Relaxed structures from a DFT study of B on Si's site at the antiphase boundary on (110) in SiC (F-43m)

They can include metastable forms and reference structures, such as a clean host or a free molecule. Learned potentials proposed many of the starting structures, and made any amorphous part.

A guest at one site (BC176Si175, charge -1), relaxed in r2SCAN:
352
Lattice="6.1609 -8.7129 0 6.1609 8.7129 0 0 0 34.0665" pbc="T T T"
Si 4.668 -6.323 0.672
B 7.701 -6.332 0.672
C 6.255 -5.308 0.678
Si 1.54 -1.968 0.671
Si 4.619 -1.974 0.671
Si 7.701 -1.976 0.671
Si 10.783 -1.974 0.671
C 3.082 -0.885 0.678
C 6.161 -0.884 0.678
C 9.241 -0.884 0.678
Si 4.573 2.39 0.672
Si 7.701 2.386 0.672
C 2.986 3.405 0.678
C 6.148 3.468 0.678
C 9.254 3.468 0.678
C 6.159 7.828 0.678
C 1.54 1.364 2.106
Si 6.189 -8.47 2.195
Si 6.181 -4.182 2.189
Si 9.221 -4.182 2.189
Si 3.085 -4.149 2.214
C 4.631 -3.073 2.196
C 7.701 -3.063 2.203
Si 3.052 0.243 2.195
Si 6.155 0.212 2.215
Si 9.247 0.212 2.215
C 4.619 1.295 2.203
C 7.701 1.295 2.204
C 10.782 1.295 2.203
Si 6.156 4.564 2.214
C 4.61 5.64 2.196
C 7.701 5.648 2.202
Si 4.626 -6.328 3.726
Si 7.701 -6.333 3.679
Si 1.54 -1.966 3.725
Si 4.619 -1.971 3.718
Si 7.701 -1.976 3.725
Si 10.783 -1.971 3.718
Si 4.616 2.385 3.726
Si 7.701 2.386 3.731
C 6.162 -5.242 3.769
C 3.076 -0.877 3.757
C 6.161 -0.886 3.769
C 9.241 -0.885 3.769
C 3.079 3.471 3.769
C 6.16 3.47 3.772
C 9.242 3.47 3.772
C 6.165 7.835 3.757
C 4.619 -3.06 5.243
C 7.701 -3.063 5.247
C 1.54 1.295 5.225
C 4.621 1.293 5.247
C 7.701 1.292 5.248
C 10.781 1.293 5.247
C 4.622 5.653 5.243
C 7.701 5.652 5.245
Si 6.164 -8.501 5.306
Si 3.081 -4.143 5.314
Si 6.161 -4.146 5.307
Si 9.241 -4.146 5.307
Si 3.077 0.212 5.306
Si 6.159 0.211 5.314
Si 9.243 0.211 5.314
Si 6.161 4.57 5.314
Si 7.701 -6.339 6.749
Si 4.621 -6.338 6.764
Si 1.54 -1.98 6.764
Si 4.619 -1.981 6.763
Si 7.701 -1.982 6.765
Si 10.782 -1.981 6.763
Si 4.62 2.375 6.764
Si 7.701 2.375 6.766
C 6.161 -5.245 6.898
C 3.08 -0.887 6.899
C 6.161 -0.889 6.902
C 9.241 -0.889 6.902
C 3.08 3.468 6.898
C 6.161 3.468 6.902
C 9.241 3.468 6.902
C 6.161 7.825 6.899
C 6.161 -4.558 8.387
C 3.08 -0.2 8.387
C 6.161 -0.201 8.389
C 9.241 -0.201 8.389
C 3.08 4.154 8.387
C 6.161 4.155 8.389
C 9.241 4.155 8.389
C 6.161 8.512 8.387
Si 4.621 -3.463 8.512
Si 7.701 -3.464 8.512
Si 1.54 0.896 8.506
Si 4.62 0.894 8.512
Si 7.701 0.894 8.514
Si 10.782 0.894 8.512
Si 4.62 5.25 8.512
Si 7.701 5.251 8.513
Si 6.161 -5.657 9.963
C 4.621 -2.382 10.043
C 7.701 -2.383 10.044
Si 3.08 -1.3 9.963
Si 6.161 -1.301 9.965
Si 9.241 -1.3 9.965
C 1.54 1.974 10.04
C 4.621 1.974 10.044
C 7.701 1.974 10.045
C 10.782 1.974 10.044
Si 3.08 3.056 9.963
Si 6.161 3.056 9.965
Si 9.241 3.056 9.965
C 4.621 6.33 10.043
C 7.701 6.331 10.044
Si 6.161 7.413 9.963
C 6.161 -4.561 11.522
C 3.08 -0.204 11.522
C 6.161 -0.205 11.523
C 9.241 -0.205 11.523
C 3.08 4.152 11.522
C 6.161 4.152 11.523
C 9.241 4.152 11.523
C 6.161 8.508 11.522
Si 4.621 -3.473 11.554
Si 7.701 -3.474 11.554
Si 1.54 0.883 11.552
Si 4.621 0.883 11.554
Si 7.701 0.883 11.555
Si 10.782 0.883 11.554
Si 4.621 5.24 11.554
Si 7.701 5.24 11.554
Si 6.161 -5.653 13.073
C 4.621 -2.385 13.093
C 7.701 -2.385 13.093
Si 3.08 -1.296 13.073
Si 6.161 -1.297 13.073
Si 9.241 -1.297 13.073
C 1.54 1.971 13.092
C 4.621 1.971 13.093
C 7.701 1.971 13.093
C 10.782 1.971 13.093
Si 3.08 3.06 13.073
Si 6.161 3.06 13.073
Si 9.241 3.06 13.073
C 4.621 6.328 13.093
C 7.701 6.328 13.093
Si 6.161 7.416 13.073
C 6.161 -4.563 14.621
Si 4.621 -3.472 14.626
Si 7.701 -3.472 14.626
C 3.08 -0.206 14.621
C 6.161 -0.206 14.621
C 9.241 -0.206 14.621
Si 1.54 0.884 14.625
Si 4.621 0.884 14.626
Si 7.701 0.884 14.626
Si 10.782 0.884 14.626
C 3.08 4.15 14.621
C 6.161 4.151 14.621
C 9.241 4.15 14.621
Si 4.621 5.241 14.626
Si 7.701 5.241 14.626
C 6.161 8.507 14.621
Si 6.161 -5.652 16.165
C 4.621 -2.385 16.166
C 7.701 -2.385 16.166
Si 3.08 -1.295 16.165
Si 6.161 -1.295 16.165
Si 9.241 -1.295 16.165
C 1.54 1.972 16.166
C 4.621 1.972 16.166
C 7.701 1.972 16.166
C 10.782 1.972 16.166
Si 3.081 3.061 16.165
Si 6.161 3.061 16.165
Si 9.241 3.061 16.165
C 4.621 6.328 16.166
C 7.701 6.328 16.166
Si 6.161 7.418 16.165
C 6.161 -4.563 17.711
Si 4.621 -3.472 17.705
Si 7.701 -3.472 17.705
C 3.08 -0.206 17.711
C 6.161 -0.206 17.712
C 9.241 -0.206 17.711
Si 1.54 0.884 17.705
Si 4.621 0.884 17.705
Si 7.701 0.884 17.705
Si 10.782 0.884 17.705
C 3.081 4.15 17.712
C 6.161 4.15 17.711
C 9.241 4.15 17.712
Si 4.621 5.241 17.705
Si 7.701 5.241 17.705
C 6.161 8.507 17.712
C 4.621 -2.385 19.24
C 7.701 -2.385 19.24
C 1.54 1.971 19.24
C 4.621 1.971 19.24
C 7.701 1.971 19.24
C 10.782 1.971 19.24
C 4.621 6.328 19.24
C 7.701 6.328 19.24
Si 6.161 -5.653 19.258
Si 3.08 -1.297 19.258
Si 6.161 -1.297 19.258
Si 9.241 -1.297 19.257
Si 3.081 3.06 19.258
Si 6.161 3.06 19.257
Si 9.241 3.06 19.257
Si 6.161 7.416 19.258
C 6.161 -4.561 20.81
Si 4.621 -3.473 20.776
Si 7.701 -3.474 20.776
C 3.081 -0.205 20.81
C 6.161 -0.205 20.81
C 9.241 -0.205 20.81
Si 1.54 0.883 20.777
Si 4.621 0.883 20.776
Si 7.701 0.883 20.776
Si 10.782 0.883 20.776
C 3.081 4.152 20.81
C 6.161 4.152 20.81
C 9.241 4.152 20.81
Si 4.621 5.239 20.776
Si 7.701 5.24 20.776
C 6.161 8.508 20.81
C 4.621 -2.383 22.289
C 7.701 -2.383 22.289
C 1.54 1.974 22.29
C 4.621 1.974 22.289
C 7.701 1.974 22.289
C 10.782 1.974 22.289
C 4.621 6.33 22.289
C 7.701 6.33 22.289
Si 6.161 -5.657 22.367
Si 3.081 -1.3 22.367
Si 6.161 -1.301 22.366
Si 9.241 -1.301 22.366
Si 3.081 3.056 22.367
Si 6.161 3.056 22.366
Si 9.241 3.056 22.366
Si 6.161 7.413 22.367
Si 4.621 -3.463 23.819
Si 7.701 -3.463 23.819
Si 1.54 0.894 23.821
Si 4.621 0.894 23.819
Si 7.701 0.893 23.818
Si 10.782 0.894 23.819
Si 4.621 5.25 23.819
Si 7.701 5.25 23.819
C 6.161 -4.558 23.945
C 3.081 -0.201 23.945
C 6.161 -0.202 23.945
C 9.241 -0.202 23.944
C 3.081 4.155 23.946
C 6.161 4.155 23.944
C 9.241 4.155 23.944
C 6.161 8.512 23.945
C 6.161 -5.246 25.433
C 3.08 -0.888 25.433
C 6.161 -0.889 25.432
C 9.241 -0.889 25.432
C 3.08 3.467 25.433
C 6.161 3.468 25.432
C 9.241 3.468 25.432
C 6.161 7.825 25.434
Si 4.621 -6.339 25.567
Si 7.701 -6.339 25.572
Si 1.54 -1.982 25.568
Si 4.62 -1.982 25.568
Si 7.701 -1.983 25.567
Si 10.782 -1.982 25.568
Si 4.621 2.374 25.567
Si 7.701 2.374 25.566
Si 6.161 -8.501 27.023
Si 3.081 -4.145 27.019
Si 6.161 -4.146 27.022
Si 9.241 -4.146 27.022
Si 3.08 0.212 27.022
Si 6.161 0.211 27.019
Si 9.242 0.211 27.019
Si 6.161 4.568 27.019
C 4.621 -3.063 27.089
C 7.701 -3.063 27.088
C 1.54 1.295 27.095
C 4.621 1.294 27.088
C 7.701 1.293 27.087
C 10.782 1.294 27.088
C 4.621 5.65 27.089
C 7.701 5.65 27.088
Si 4.622 -6.329 28.609
Si 7.701 -6.329 28.622
C 6.161 -5.241 28.569
Si 1.54 -1.971 28.609
Si 4.62 -1.972 28.61
Si 7.701 -1.973 28.608
Si 10.782 -1.972 28.61
C 3.08 -0.884 28.569
C 6.161 -0.885 28.565
C 9.241 -0.885 28.565
Si 4.62 2.384 28.609
Si 7.701 2.384 28.607
C 3.081 3.472 28.569
C 6.161 3.472 28.565
C 9.241 3.472 28.566
C 6.161 7.829 28.569
Si 6.164 -8.504 30.134
Si 3.081 -4.147 30.126
Si 6.161 -4.15 30.132
Si 9.241 -4.15 30.132
C 4.62 -3.058 30.138
C 7.701 -3.06 30.135
Si 3.078 0.209 30.134
Si 6.16 0.207 30.125
Si 9.243 0.207 30.125
C 4.621 1.295 30.135
C 7.701 1.295 30.133
C 10.782 1.295 30.135
Si 6.161 4.566 30.126
C 4.622 5.655 30.138
C 7.701 5.654 30.136
C 1.54 1.297 30.155
Si 4.626 -6.328 31.676
Si 7.701 -6.334 31.723
C 6.162 -5.24 31.662
Si 1.54 -1.967 31.678
Si 4.619 -1.972 31.684
Si 7.701 -1.976 31.678
Si 10.783 -1.972 31.684
C 3.077 -0.875 31.675
C 6.161 -0.884 31.662
C 9.241 -0.884 31.662
Si 4.616 2.384 31.676
Si 7.701 2.385 31.672
C 3.079 3.473 31.663
C 6.16 3.472 31.66
C 9.242 3.472 31.66
C 6.165 7.837 31.675
Si 6.189 -8.471 33.228
Si 3.085 -4.15 33.209
Si 6.181 -4.183 33.234
Si 9.221 -4.183 33.235
C 4.631 -3.073 33.21
C 7.701 -3.063 33.203
Si 3.052 0.242 33.228
Si 6.155 0.211 33.208
Si 9.247 0.211 33.208
C 4.619 1.295 33.204
C 7.701 1.295 33.203
C 10.783 1.295 33.204
Si 6.156 4.563 33.209
C 4.61 5.64 33.21
C 7.701 5.648 33.204
C 1.54 1.363 33.3

A guest at one site (BC176Si175, charge -1), relaxed in r2SCAN:
352
Lattice="6.1609 -8.7129 0 6.1609 8.7129 0 0 0 34.0665" pbc="T T T"
Si 4.621 -6.329 0.674
Si 7.701 -6.329 0.674
C 6.161 -5.239 0.68
Si 1.54 -1.973 0.674
Si 4.621 -1.973 0.674
Si 7.701 -1.973 0.674
Si 10.782 -1.973 0.674
C 3.081 -0.883 0.68
C 6.161 -0.883 0.68
C 9.242 -0.883 0.68
Si 4.621 2.383 0.674
Si 7.701 2.383 0.674
C 3.081 3.474 0.68
C 6.161 3.474 0.68
C 9.242 3.474 0.68
C 6.161 7.83 0.68
Si 6.161 -8.505 2.227
Si 3.081 -4.149 2.227
Si 6.161 -4.149 2.227
Si 9.242 -4.149 2.227
C 4.621 -3.06 2.208
C 7.701 -3.06 2.208
Si 3.081 0.208 2.227
Si 6.161 0.208 2.227
Si 9.242 0.208 2.227
C 1.54 1.296 2.208
C 4.621 1.296 2.208
C 7.701 1.296 2.208
C 10.782 1.296 2.208
Si 6.161 4.564 2.227
C 4.621 5.653 2.208
C 7.701 5.653 2.208
Si 4.621 -6.328 3.746
Si 7.701 -6.328 3.746
Si 1.54 -1.972 3.745
Si 4.621 -1.972 3.746
Si 7.701 -1.972 3.746
Si 10.782 -1.972 3.745
Si 4.621 2.385 3.745
Si 7.701 2.385 3.745
C 6.161 -5.241 3.779
C 3.081 -0.884 3.778
C 6.161 -0.884 3.778
C 9.242 -0.884 3.778
C 3.081 3.472 3.778
C 6.161 3.472 3.778
C 9.242 3.472 3.778
C 6.161 7.829 3.778
Si 6.161 -8.501 5.336
Si 3.081 -4.145 5.335
Si 6.161 -4.145 5.337
Si 9.242 -4.145 5.335
C 4.621 -3.063 5.258
C 7.701 -3.063 5.258
Si 3.081 0.212 5.336
Si 6.161 0.211 5.335
Si 9.242 0.212 5.336
C 1.54 1.294 5.258
C 4.621 1.294 5.257
C 7.701 1.294 5.257
C 10.782 1.294 5.258
Si 6.161 4.568 5.335
C 4.621 5.65 5.257
C 7.701 5.65 5.257
Si 4.621 -6.339 6.789
Si 7.701 -6.339 6.789
Si 1.54 -1.982 6.787
Si 4.621 -1.983 6.789
Si 7.701 -1.983 6.789
Si 10.782 -1.982 6.787
Si 4.621 2.374 6.787
Si 7.701 2.374 6.787
C 6.161 -5.244 6.916
C 3.081 -0.888 6.913
C 6.161 -0.888 6.913
C 9.242 -0.888 6.913
C 3.081 3.469 6.913
C 6.161 3.469 6.912
C 9.242 3.469 6.913
C 6.161 7.826 6.913
C 6.161 -4.557 8.406
C 3.081 -0.2 8.401
C 6.161 -0.201 8.4
C 9.242 -0.2 8.401
C 3.081 4.156 8.4
C 6.161 4.156 8.399
C 9.242 4.156 8.4
C 6.161 8.513 8.4
Si 4.622 -3.464 8.539
Si 7.701 -3.464 8.539
Si 1.54 0.894 8.538
Si 4.621 0.893 8.536
Si 7.701 0.893 8.536
Si 10.782 0.894 8.538
Si 4.621 5.249 8.535
Si 7.702 5.249 8.535
Si 6.161 -5.656 10.001
Si 3.082 -1.301 9.99
Si 6.161 -1.301 9.989
Si 9.241 -1.301 9.99
Si 3.08 3.056 9.989
Si 6.161 3.056 9.987
Si 9.243 3.056 9.989
Si 6.161 7.414 9.988
C 4.621 -2.384 10.058
C 7.701 -2.384 10.058
C 1.541 1.973 10.058
C 4.621 1.974 10.055
C 7.701 1.974 10.055
C 10.782 1.973 10.058
C 4.621 6.331 10.055
C 7.701 6.331 10.055
C 3.082 -0.206 11.536
C 6.161 -0.205 11.534
C 9.241 -0.206 11.536
C 3.081 4.153 11.533
C 6.161 4.154 11.531
C 9.242 4.153 11.533
C 6.161 8.509 11.533
C 6.161 -4.561 11.552
Si 4.624 -3.474 11.583
Si 7.699 -3.474 11.583
Si 1.54 0.884 11.582
Si 4.621 0.881 11.575
Si 7.702 0.881 11.575
Si 10.782 0.884 11.582
Si 4.62 5.24 11.575
Si 7.703 5.24 11.575
Si 6.161 -5.649 13.14
C 4.625 -2.393 13.114
C 7.698 -2.393 13.114
Si 3.082 -1.298 13.101
Si 6.161 -1.303 13.095
Si 9.24 -1.298 13.101
C 1.54 1.972 13.102
C 4.62 1.973 13.1
C 7.702 1.973 13.1
C 10.783 1.972 13.102
Si 3.076 3.059 13.093
Si 6.161 3.058 13.089
Si 9.247 3.059 13.093
C 4.621 6.328 13.102
C 7.701 6.328 13.102
Si 6.161 7.419 13.094
C 3.071 -0.193 14.633
C 6.161 -0.202 14.627
C 9.252 -0.193 14.633
Si 4.616 0.885 14.639
Si 7.707 0.885 14.639
C 3.079 4.151 14.627
C 6.161 4.151 14.626
C 9.243 4.151 14.627
Si 4.616 5.236 14.637
Si 7.707 5.236 14.637
C 6.161 8.509 14.626
C 6.161 -4.627 14.722
Si 4.649 -3.507 14.657
Si 7.673 -3.507 14.657
Si 1.52 0.917 14.664
Si 10.802 0.917 14.664
B 6.161 -5.654 16.168
C 4.62 -2.383 16.168
C 7.703 -2.383 16.168
Si 3.082 -1.295 16.168
Si 6.161 -1.301 16.168
Si 9.24 -1.295 16.168
C 1.445 2.04 16.168
C 4.608 1.977 16.168
C 7.714 1.977 16.168
C 10.877 2.04 16.168
Si 3.033 3.054 16.168
Si 6.161 3.058 16.168
Si 9.29 3.054 16.168
C 4.621 6.329 16.168
C 7.701 6.329 16.168
Si 6.161 7.421 16.168
C 6.161 -4.628 17.614
Si 4.649 -3.507 17.679
Si 7.673 -3.507 17.679
C 3.071 -0.193 17.703
C 6.161 -0.202 17.709
C 9.252 -0.193 17.703
Si 1.52 0.917 17.672
Si 4.616 0.885 17.697
Si 7.707 0.885 17.697
Si 10.802 0.917 17.672
C 3.079 4.151 17.709
C 6.161 4.151 17.71
C 9.243 4.151 17.709
Si 4.616 5.236 17.698
Si 7.707 5.236 17.698
C 6.161 8.509 17.71
Si 6.161 -5.649 19.196
C 4.625 -2.393 19.222
C 7.698 -2.393 19.222
Si 3.082 -1.298 19.235
Si 6.161 -1.303 19.241
Si 9.24 -1.298 19.235
C 1.539 1.972 19.234
C 4.62 1.973 19.236
C 7.702 1.973 19.236
C 10.783 1.972 19.234
Si 3.076 3.059 19.243
Si 6.161 3.058 19.247
Si 9.247 3.059 19.243
C 4.621 6.328 19.234
C 7.701 6.328 19.234
Si 6.161 7.419 19.242
C 6.161 -4.561 20.784
Si 4.624 -3.474 20.753
Si 7.699 -3.474 20.753
C 3.082 -0.206 20.8
C 6.161 -0.205 20.802
C 9.241 -0.206 20.8
Si 1.54 0.884 20.754
Si 4.621 0.881 20.761
Si 7.702 0.881 20.761
Si 10.782 0.884 20.754
C 3.081 4.153 20.803
C 6.161 4.154 20.804
C 9.242 4.153 20.803
Si 4.62 5.24 20.761
Si 7.703 5.24 20.761
C 6.161 8.509 20.803
Si 6.161 -5.656 22.334
C 4.621 -2.384 22.278
C 7.701 -2.384 22.278
Si 3.082 -1.301 22.346
Si 6.161 -1.301 22.347
Si 9.241 -1.301 22.346
C 1.541 1.973 22.278
C 4.621 1.974 22.281
C 7.701 1.974 22.281
C 10.782 1.973 22.278
Si 3.08 3.056 22.347
Si 6.161 3.056 22.349
Si 9.242 3.056 22.347
C 4.621 6.331 22.281
C 7.701 6.331 22.281
Si 6.161 7.414 22.348
Si 4.622 -3.464 23.797
Si 7.701 -3.464 23.797
Si 1.54 0.894 23.798
Si 4.621 0.893 23.8
Si 7.701 0.893 23.8
Si 10.782 0.894 23.798
Si 4.621 5.249 23.8
Si 7.702 5.249 23.8
C 6.161 -4.557 23.93
C 3.081 -0.2 23.935
C 6.161 -0.201 23.936
C 9.242 -0.2 23.935
C 3.081 4.156 23.936
C 6.161 4.156 23.937
C 9.242 4.156 23.936
C 6.161 8.513 23.936
C 6.161 -5.244 25.42
C 3.081 -0.888 25.423
C 6.161 -0.888 25.423
C 9.242 -0.888 25.423
C 3.081 3.469 25.423
C 6.161 3.469 25.424
C 9.242 3.469 25.423
C 6.161 7.826 25.423
Si 4.621 -6.339 25.547
Si 7.701 -6.339 25.547
Si 1.54 -1.982 25.548
Si 4.621 -1.983 25.547
Si 7.701 -1.983 25.547
Si 10.782 -1.982 25.549
Si 4.621 2.374 25.549
Si 7.701 2.374 25.549
Si 6.161 -8.501 27
Si 3.081 -4.145 27
Si 6.161 -4.145 26.999
Si 9.242 -4.145 27
Si 3.081 0.212 27
Si 6.161 0.211 27.001
Si 9.242 0.212 27
Si 6.161 4.568 27.001
C 4.621 -3.063 27.078
C 7.701 -3.063 27.078
C 1.54 1.294 27.078
C 4.621 1.294 27.079
C 7.701 1.294 27.079
C 10.782 1.294 27.078
C 4.621 5.65 27.079
C 7.701 5.65 27.079
Si 4.621 -6.328 28.59
Si 7.701 -6.328 28.59
C 6.161 -5.241 28.557
Si 1.54 -1.972 28.591
Si 4.621 -1.972 28.59
Si 7.701 -1.972 28.59
Si 10.782 -1.972 28.591
C 3.081 -0.884 28.558
C 6.161 -0.884 28.558
C 9.242 -0.884 28.558
Si 4.621 2.385 28.591
Si 7.701 2.385 28.591
C 3.081 3.472 28.558
C 6.161 3.472 28.558
C 9.242 3.472 28.558
C 6.161 7.829 28.558
Si 6.161 -8.505 30.109
Si 3.081 -4.149 30.109
Si 6.161 -4.149 30.109
Si 9.242 -4.149 30.109
C 4.621 -3.06 30.127
C 7.701 -3.06 30.127
Si 3.081 0.208 30.109
Si 6.161 0.208 30.109
Si 9.242 0.208 30.109
C 1.54 1.296 30.128
C 4.621 1.296 30.128
C 7.701 1.296 30.128
C 10.782 1.296 30.127
Si 6.161 4.564 30.109
C 4.621 5.653 30.128
C 7.701 5.653 30.128
Si 4.621 -6.329 31.662
Si 7.701 -6.329 31.662
C 6.161 -5.239 31.656
Si 1.54 -1.973 31.662
Si 4.621 -1.973 31.662
Si 7.701 -1.973 31.662
Si 10.782 -1.973 31.662
C 3.081 -0.883 31.656
C 6.161 -0.883 31.656
C 9.242 -0.883 31.656
Si 4.621 2.383 31.662
Si 7.701 2.383 31.662
C 3.081 3.474 31.656
C 6.161 3.474 31.656
C 9.242 3.474 31.656
C 6.161 7.83 31.656
Si 6.161 -8.506 33.201
Si 3.081 -4.15 33.201
Si 6.161 -4.15 33.201
Si 9.242 -4.15 33.201
C 4.621 -3.06 33.201
C 7.701 -3.06 33.201
Si 3.081 0.207 33.201
Si 6.161 0.207 33.201
Si 9.242 0.207 33.201
C 1.54 1.296 33.201
C 4.621 1.296 33.201
C 7.701 1.296 33.201
C 10.782 1.296 33.201
Si 6.161 4.563 33.201
C 4.621 5.653 33.201
C 7.701 5.653 33.201
